Relaxed point defects in Zn4Te3Se (P-43m)

Each is one defect in a periodic cell, named by the atoms that it adds and removes. Nearby atoms may have rearranged, and its site needn't be the most stable one. Unless it was free, the lattice is the bulk crystal's, which may come from another functional.

Ge in place of one Se atom (GeSe5Te18Zn24, charge +2, atomic moments summing to 1.2 μB), relaxed in r2SCAN+rVV10:
48
Lattice="-5.9743 -5.9743 5.9743 -5.9743 5.9743 5.9743 -5.9743 0 -11.9485" pbc="T T T"
Zn -7.402 1.374 -7.396
Te -8.906 -2.943 -6.05
Se -5.951 0.003 -5.966
Te -8.95 2.963 -5.977
Zn -4.566 1.495 -4.554
Zn -7.385 -1.412 -4.538
Zn -10.507 1.426 -4.546
Zn -10.039 -4.079 -4.092
Te -12.008 -2.963 -2.951
Te -3.039 -0.055 -3.008
Te -8.975 -0.018 -3.001
Te -11.938 2.979 -3.004
Te -5.99 2.981 -2.975
Zn -7.441 1.433 -1.455
Zn -10.506 -1.424 -1.41
Zn -4.625 -1.439 -1.434
Zn -13.344 1.398 -1.438
Zn -10.541 4.529 -1.418
Te -8.953 -2.999 -0.007
Se -11.934 0.005 0.011
Se -6.003 0.016 0.001
Te -8.979 2.975 -0.012
Zn -13.346 -1.452 1.4
Zn -7.432 -1.428 1.417
Zn -4.534 1.415 1.404
Zn -7.441 4.54 1.388
Zn -1.587 -1.57 1.536
Zn -10.507 1.442 1.453
Te -5.971 -2.977 2.977
Te -14.895 -0.07 3.017
Te -8.971 -0.024 2.981
Te -3.014 0.006 2.985
Te -11.971 2.971 2.98
Te -6.046 2.961 2.965
Zn -7.558 -4.423 4.398
Zn -4.409 4.398 4.393
Zn -10.534 -1.429 4.518
Zn -4.579 -1.416 4.544
Zn -7.438 1.377 4.536
Zn -13.367 1.425 4.558
Ge -6.4 5.545 5.52
Te -9.014 2.956 5.923
Te -8.984 -2.978 5.978
Se -11.945 -0.011 5.981
Se -5.979 0.005 5.975
Zn -7.406 -1.428 7.369
Zn -10.556 1.405 7.435
Te -8.947 0.015 8.939

Ge in place of one Se atom (GeSe5Te18Zn24, charge +4), relaxed in r2SCAN+rVV10:
48
Lattice="-5.9743 -5.9743 5.9743 -5.9743 5.9743 5.9743 -5.9743 0 -11.9485" pbc="T T T"
Te -9.002 0.064 -8.873
Zn -7.238 1.421 -7.362
Zn -10.528 -1.455 -7.306
Te -8.809 -2.937 -6.058
Se -5.85 -0.01 -5.994
Se -11.88 0.016 -5.946
Te -8.816 2.91 -5.915
Zn -7.328 -1.358 -4.584
Zn -13.227 -1.385 -4.498
Zn -10.417 1.389 -4.526
Zn -9.956 -4.085 -4.124
Zn -13.826 3.997 -3.983
Te -3.009 -0.035 -3.087
Te -8.867 -0.02 -2.977
Te -14.803 0.065 -3.013
Te -11.886 -2.959 -2.946
Te -11.803 2.937 -2.945
Zn -15.936 -1.834 -1.806
Zn -4.613 -1.606 -1.631
Zn -7.361 1.526 -1.543
Zn -10.403 -1.428 -1.408
Zn -13.208 1.383 -1.377
Zn -10.413 4.537 -1.405
Te -8.831 -2.972 -0.009
Se -11.821 -0.026 0.017
Se -5.829 0.033 -0.043
Ge -3.078 0.007 0.002
Te -8.882 2.954 0.002
Zn -10.488 -4.453 1.342
Zn -7.343 4.543 1.327
Zn -13.257 -1.41 1.402
Zn -7.302 -1.429 1.427
Zn -10.406 1.402 1.431
Zn -4.683 1.6 1.602
Te -11.982 2.893 2.874
Te -11.853 -2.96 2.951
Te -5.863 -2.96 2.974
Te -14.837 -0.077 2.988
Te -8.847 -0.008 2.986
Te -6.06 3.108 3.108
Zn -7.905 -3.973 4.02
Zn -10.494 -1.38 4.475
Zn -13.35 1.404 4.534
Zn -7.337 1.362 4.574
Se -11.908 -0.006 5.942
Te -9.022 2.891 5.951
Te -8.993 -2.884 6.077
Zn -10.562 1.315 7.442

Ge in place of one Se atom (GeSe5Te18Zn24, charge +1, atomic moments summing to 0.6 μB), relaxed in r2SCAN+rVV10:
48
Lattice="-5.9743 -5.9743 5.9743 -5.9743 5.9743 5.9743 -5.9743 0 -11.9485" pbc="T T T"
Zn -7.421 1.367 -7.389
Te -8.937 -2.973 -6.068
Se -5.957 -0.016 -5.974
Te -8.96 2.971 -6.014
Zn -7.418 -1.428 -4.563
Zn -10.517 1.449 -4.557
Zn -4.543 1.445 -4.546
Zn -10.068 -4.137 -4.122
Te -12.019 -2.992 -2.98
Te -3.015 -0.071 -3.008
Te -8.99 -0.019 -3.02
Te -11.982 3.016 -3.049
Te -5.989 2.965 -2.993
Zn -16.414 -1.416 -1.506
Zn -13.339 1.406 -1.474
Zn -7.434 1.4 -1.462
Zn -4.583 -1.479 -1.444
Zn -10.53 -1.431 -1.443
Zn -10.558 4.495 -1.435
Te -8.972 -3.002 -0.021
Se -11.946 -0.002 -0.006
Se -5.999 -0.025 -0.023
Te -8.978 2.956 -0.031
Zn -13.365 -1.478 1.38
Zn -7.438 -1.44 1.417
Zn -10.519 1.439 1.431
Zn -4.58 1.405 1.409
Zn -7.426 4.482 1.409
Zn -1.582 -1.401 1.459
Te -6.005 -3.019 2.984
Te -14.896 -0.091 3.017
Te -8.976 -0.012 2.975
Te -3.069 -0.002 3.021
Te -11.983 2.97 2.965
Te -5.984 2.967 2.973
Zn -7.554 -4.485 4.477
Zn -10.539 -1.432 4.515
Zn -4.627 -1.434 4.539
Zn -7.437 1.435 4.516
Zn -13.366 1.417 4.556
Ge -6.245 5.639 5.662
Te -9.015 -2.986 5.981
Se -11.962 -0.029 5.983
Se -5.993 0.015 5.962
Te -9.012 2.951 5.965
Zn -7.409 -1.43 7.343
Zn -10.548 1.394 7.429
Te -8.912 -0.005 8.909

Ge in place of one Se atom (GeSe5Te18Zn24, charge +3, atomic moments summing to 0.5 μB), loosely relaxed in r2SCAN+rVV10:
48
Lattice="-5.9743 -5.9743 5.9743 -5.9743 5.9743 5.9743 -5.9743 0 -11.9485" pbc="T T T"
Te -8.962 0.051 -8.891
Zn -10.512 -1.45 -7.34
Zn -7.276 1.424 -7.347
Te -8.822 -2.945 -6.039
Se -11.885 0.02 -5.979
Se -5.896 -0.003 -5.955
Te -8.863 2.946 -5.931
Zn -4.556 1.508 -4.561
Zn -13.253 -1.394 -4.547
Zn -7.328 -1.394 -4.52
Zn -10.444 1.396 -4.545
Zn -9.993 -4.101 -4.114
Zn -13.692 4.08 -4.07
Te -2.977 -0.031 -3.061
Te -11.926 -2.956 -2.95
Te -8.933 -0.029 -2.994
Te -14.816 0.061 -3.027
Te -5.956 2.98 -2.97
Te -11.797 2.929 -2.916
Zn -15.979 -1.876 -1.886
Zn -7.472 1.488 -1.478
Zn -10.453 -1.42 -1.396
Zn -4.603 -1.394 -1.421
Zn -13.237 1.368 -1.371
Zn -10.444 4.58 -1.38
Se -6.077 0.012 -0.062
Te -8.924 -3.006 0.003
Ge -2.479 -0.004 -0.011
Te -8.932 3.009 0.03
Se -11.844 -0.008 0.057
Zn -4.611 1.354 1.344
Zn -13.279 -1.423 1.421
Zn -7.443 -1.406 1.405
Zn -7.325 4.538 1.374
Zn -10.453 1.468 1.477
Te -5.851 -2.896 2.889
Te -5.963 2.94 2.93
Te -14.83 -0.055 3.02
Te -8.927 -0.001 3.008
Te -11.913 2.993 3.002
Zn -7.716 -4.068 4.074
Zn -10.527 -1.412 4.488
Zn -7.326 1.377 4.511
Zn -13.328 1.449 4.562
Te -8.953 2.92 5.925
Te -8.958 -2.916 6.018
Se -11.905 -0.004 5.959
Zn -10.524 1.358 7.404

Ge in place of one Se atom (GeSe11Te36Zn48, charge -2), relaxed in r2SCAN+rVV10:
96
Lattice="5.9743 11.9485 5.9743 5.9743 5.9743 -11.9485 -5.9743 11.9485 -5.9743" pbc="T T T"
Zn 1.346 19.284 -16.574
Te 2.993 23.9 -14.925
Zn 1.437 16.486 -13.426
Se 0.008 11.955 -11.953
Te 2.985 14.935 -11.957
Se 0 17.928 -11.96
Te 2.985 20.917 -11.955
Zn 4.536 10.473 -10.506
Zn 1.438 13.384 -10.516
Zn -1.44 16.49 -10.526
Zn 4.547 16.467 -10.519
Zn 1.436 19.358 -10.523
Zn 4.536 22.467 -10.519
Te 2.985 11.944 -8.963
Te -0.007 14.933 -8.97
Te 5.988 14.936 -8.95
Te 3.001 17.924 -8.974
Te 5.979 20.915 -8.968
Te 2.984 23.898 -8.953
Te 5.941 26.876 -8.95
Te 6.004 8.973 -8.949
Zn 4.534 7.42 -7.45
Zn 1.422 10.515 -7.414
Zn 7.386 10.527 -7.406
Zn -1.48 13.395 -7.412
Zn 4.531 13.383 -7.419
Zn 1.44 16.482 -7.438
Zn 7.464 16.485 -7.402
Zn 4.55 19.362 -7.412
Zn 1.431 22.462 -7.403
Zn 7.414 22.465 -7.399
Zn 4.548 25.342 -7.399
Se -0.004 5.982 -5.968
Te 2.976 8.959 -5.979
Se 5.944 11.95 -5.954
Se -0.013 11.955 -5.974
Te 2.984 14.937 -5.976
Se 0.019 17.924 -6.005
Se 5.994 17.927 -5.973
Te 2.997 20.91 -5.977
Te 8.96 20.919 -6.006
Te -2.977 14.949 -5.942
Te 8.954 14.922 -5.932
Zn -1.436 16.505 -4.562
Zn 10.594 16.572 -4.611
Zn 1.431 7.41 -4.536
Zn -1.477 10.512 -4.537
Zn 4.51 10.508 -4.534
Zn 1.424 13.385 -4.537
Zn 7.402 13.38 -4.543
Zn 4.548 16.488 -4.544
Zn 1.431 19.354 -4.548
Zn 7.464 19.369 -4.53
Zn 4.556 22.477 -4.545
Te 2.984 5.97 -2.99
Te -0.01 8.961 -2.988
Te 5.972 8.963 -2.99
Te -2.986 11.981 -2.985
Te 2.973 11.95 -2.972
Te -0.01 14.945 -2.989
Te 5.972 14.936 -2.978
Te 2.996 17.924 -2.993
Te 8.951 17.89 -2.968
Te 0.041 20.896 -2.995
Te 5.979 20.908 -2.998
Te 3.005 23.865 -2.998
Zn 1.442 4.499 -1.439
Zn -1.438 7.396 -1.438
Zn 4.529 7.408 -1.443
Zn 1.429 10.493 -1.427
Zn -1.44 13.367 -1.44
Zn 4.537 13.388 -1.424
Zn 1.431 16.494 -1.443
Zn 7.404 16.503 -1.419
Zn -1.436 19.406 -1.436
Zn 4.549 19.369 -1.428
Zn 1.363 22.546 -1.356
Se 0.001 5.961 0.002
Te 2.998 8.961 0.013
Se -0.002 11.943 -0.002
Se 5.976 11.952 0.018
Te 2.979 14.941 0.002
Te 8.953 14.935 0.003
Se 0.004 17.942 0.003
Te 2.998 20.903 -0.033
Ge 0 23.888 0
Zn 1.435 7.398 1.436
Zn 1.435 13.364 1.434
Zn 4.549 16.492 1.435
Zn 1.448 19.404 1.448
Zn 4.547 10.51 1.488
Zn 7.421 13.395 1.484
Te 2.984 11.981 2.983
Te 5.944 14.947 2.979
Te 2.983 17.922 2.982
Zn 4.628 13.305 4.619

Ge in place of one Se atom (GeSe11Te36Zn48, charge -1, atomic moments summing to 0.6 μB), relaxed in r2SCAN+rVV10:
96
Lattice="5.9743 11.9485 5.9743 5.9743 5.9743 -11.9485 -5.9743 11.9485 -5.9743" pbc="T T T"
Zn 1.422 19.195 -16.448
Te 3.042 17.902 -14.87
Te 2.998 23.916 -14.916
Zn 4.534 13.369 -13.385
Zn 1.431 16.469 -13.384
Zn 4.556 19.365 -13.364
Se 0.012 11.962 -11.97
Se 5.97 11.93 -11.943
Te 2.987 14.922 -11.939
Se -0.003 17.923 -11.944
Se 5.973 17.914 -11.944
Te 2.988 20.92 -11.943
Se 5.974 23.921 -11.945
Zn 4.538 10.465 -10.508
Zn 1.44 13.369 -10.508
Zn 7.408 13.37 -10.511
Zn -1.444 16.48 -10.513
Zn 4.538 16.472 -10.51
Zn 1.439 19.355 -10.515
Zn 7.396 19.359 -10.524
Zn 4.534 22.478 -10.514
Te 6.003 8.949 -8.955
Te 2.988 11.927 -8.955
Te -2.926 11.972 -9.026
Te 0.005 14.934 -8.963
Te 5.97 14.921 -8.955
Te 2.992 17.919 -8.961
Te 8.909 17.907 -9.01
Te 5.97 20.921 -8.968
Te 2.981 23.91 -8.958
Te 8.944 23.92 -8.977
Te 5.941 26.927 -8.975
Te 2.923 6.014 -8.899
Zn 4.544 7.434 -7.409
Zn 1.424 10.505 -7.407
Zn 7.4 10.519 -7.414
Zn -1.451 13.4 -7.403
Zn 4.531 13.372 -7.414
Zn 1.433 16.482 -7.416
Zn 7.415 16.474 -7.407
Zn 10.495 19.215 -7.397
Zn 4.541 19.363 -7.416
Zn 1.431 22.464 -7.416
Zn 7.421 22.466 -7.416
Zn 4.551 25.355 -7.418
Se -0.018 5.976 -5.957
Te 2.978 8.963 -5.956
Se -0.007 11.95 -5.969
Se 5.971 11.956 -5.958
Te 2.982 14.929 -5.975
Se 0.001 17.916 -5.977
Se 5.972 17.926 -5.973
Te 2.989 20.909 -5.982
Te 8.96 20.909 -6.008
Te -3.012 14.897 -5.931
Te 8.988 14.985 -5.94
Zn 7.424 13.411 -4.553
Zn 7.417 19.39 -4.551
Zn 4.561 22.469 -4.57
Zn 1.434 7.395 -4.529
Zn -1.45 10.495 -4.539
Zn 4.529 10.514 -4.533
Zn 1.429 13.38 -4.532
Zn -1.462 16.484 -4.546
Zn 4.526 16.491 -4.54
Zn 10.511 16.679 -4.513
Zn 1.416 19.372 -4.533
Te 2.979 5.951 -2.974
Te 0.001 8.95 -2.982
Te 5.969 8.955 -2.988
Te 2.981 11.947 -2.973
Te -0.002 14.946 -2.985
Te 5.966 14.939 -2.983
Te 2.986 17.934 -2.99
Te 0.039 20.94 -2.976
Te 5.965 20.915 -2.993
Zn 1.429 4.486 -1.421
Zn 4.531 7.396 -1.44
Zn 1.432 10.496 -1.429
Zn 4.532 13.391 -1.428
Zn 1.431 16.503 -1.437
Zn 7.382 16.492 -1.412
Zn -1.424 19.419 -1.43
Zn 4.533 19.373 -1.419
Zn 1.453 22.63 -1.435
Te 2.99 8.945 0.002
Se 5.971 11.952 0.003
Te 2.978 14.948 0.002
Te 8.952 14.939 -0.003
Te 2.983 20.937 -0.034
Ge 0.012 23.904 -0.026
Zn 4.543 10.495 1.449
Zn 1.431 19.424 1.429
Zn 7.399 13.404 1.452
Zn 4.534 16.484 1.459
Te 5.936 14.915 3.005
